Relaxed surfaces of Ti4VGe3 (P-31m)

Miller indices refer to the conventional cell with roughly a = 7.5 Å, c = 5.2 Å. A slab's termination, or an adsorbate's site, needn't be the most stable one. Unless it was free, the lattice is the bulk crystal's, which may come from another functional.

A (0001) slab (12 Ge, 16 Ti and 4 V atoms), relaxed in RPBE:
32
Lattice="7.5799 0 0 -3.79 6.5644 0 0 0 25.0498" pbc="T T F"
Ti 3.79 2.188 7.503
Ge -1.453 2.619 8.529
Ge 2.249 3.997 8.529
Ge -0.796 6.513 8.529
Ti 5.695 0.03 8.834
Ti 0.968 1.618 8.834
Ti 4.707 4.917 8.834
V 0 4.376 9.822
V 3.79 2.188 9.919
Ti 1.884 0.007 11.197
Ti 6.632 1.628 11.197
Ge 1.484 2.605 11.219
Ge -2.276 3.976 11.219
Ti 2.854 4.929 11.197
Ge 0.792 6.547 11.219
Ti 3.79 2.188 12.513
Ti 0 4.376 12.536
Ge 2.998 0.017 13.831
Ge 6.066 2.588 13.831
Ge 2.306 3.959 13.831
Ti 0.936 1.635 13.853
Ti -2.842 4.936 13.853
Ti 1.906 6.557 13.853
V 0 4.376 15.13
V 3.79 2.188 15.227
Ti -0.917 1.647 16.216
Ti 2.822 4.947 16.216
Ti -1.905 6.535 16.216
Ge 4.586 0.051 16.521
Ge 1.541 2.567 16.521
Ge 5.243 3.946 16.521
Ti 0 4.376 17.547

A (0001) slab with N added as an adsorbate (12 Ge, 1 N, 16 Ti and 4 V atoms), relaxed in RPBE with the first 23 atoms held:
33
Lattice="7.5799 0 0 -3.79 6.5644 0 0 0 25.0498" pbc="T T F"
Ti 3.79 2.188 6.253
Ge -1.453 2.619 7.279
Ge 2.249 3.997 7.279
Ge -0.796 6.513 7.279
Ti 5.695 0.03 7.584
Ti 0.968 1.618 7.584
Ti 4.707 4.917 7.584
V 0 4.376 8.572
V 3.79 2.188 8.669
Ti 1.884 0.007 9.947
Ti 6.632 1.628 9.947
Ti 2.854 4.929 9.947
Ge 1.484 2.605 9.969
Ge -2.276 3.976 9.969
Ge 0.792 6.547 9.969
Ti 3.79 2.188 11.263
Ti 0 4.376 11.286
Ge 2.998 0.017 12.581
Ti 0.936 1.635 12.603
Ge 6.066 2.588 12.581
Ge 2.306 3.959 12.581
Ti -2.842 4.936 12.603
Ti 1.906 6.557 12.603
V -0.001 4.376 13.805
V 3.791 2.188 13.94
Ti -0.832 1.504 15.052
Ti 2.904 5.091 15.052
Ti -2.071 6.533 15.052
Ge 4.462 0.04 15.158
Ge 1.594 2.679 15.157
Ge 5.314 3.844 15.159
N -0.001 0 15.882
Ti 0.001 4.375 16.247
